Relaxed surfaces of Nb (Im-3m)

Miller indices refer to the conventional cell with roughly a = 3.3 Å. A slab's termination, or an adsorbate's site, needn't be the most stable one. Unless it was free, the lattice is the bulk crystal's, which may come from another functional.

A (110) slab (Nb4), relaxed in RPBE:
4
Lattice="2.8824 0 0 -0.9608 2.7175 0 0 0 21.8403" pbc="T T F"
Nb 0 0 7.501
Nb 0.961 1.359 9.731
Nb 0 0 12.11
Nb 0.961 1.359 14.339

A (110) slab with CO added as an adsorbate (CNb16O), relaxed in RPBE with the first 8 atoms held:
18
Lattice="5.7647 0 0 -1.9216 5.435 0 0 0 21.8403" pbc="T T F"
Nb 0 0 6.251
Nb 2.882 0 6.251
Nb -0.961 2.718 6.251
Nb 1.922 2.718 6.251
Nb 0.961 1.359 8.481
Nb 3.843 1.359 8.481
Nb 0 4.076 8.481
Nb 2.882 4.076 8.481
Nb 1.931 2.711 10.818
Nb -0.954 2.708 10.871
Nb -1.912 5.428 10.866
Nb 0.972 5.432 10.871
Nb 3.882 1.331 13.114
Nb 1.006 1.364 13.152
Nb 2.892 4.032 13.152
Nb 0.02 4.062 13.229
C -1.311 5.003 14.45
O 5.303 0.327 14.665

A (110) slab with CO added as an adsorbate (CNb16O), relaxed in RPBE with the first 8 atoms held:
18
Lattice="5.7647 0 0 -1.9216 5.435 0 0 0 21.8403" pbc="T T F"
Nb 0 0 6.251
Nb 2.882 0 6.251
Nb -0.961 2.718 6.251
Nb 1.922 2.718 6.251
Nb 0.961 1.359 8.481
Nb 3.843 1.359 8.481
Nb 0 4.076 8.481
Nb 2.882 4.076 8.481
Nb 2.904 0.016 10.808
Nb 4.797 2.729 10.828
Nb 0.015 0.018 10.887
Nb 1.908 2.718 10.89
Nb 0.896 1.461 13.135
Nb 3.846 1.337 13.151
Nb 2.919 4.114 13.249
Nb 0.078 4.21 13.187
C 4.649 3.101 14.406
O 3.59 2.679 15.019
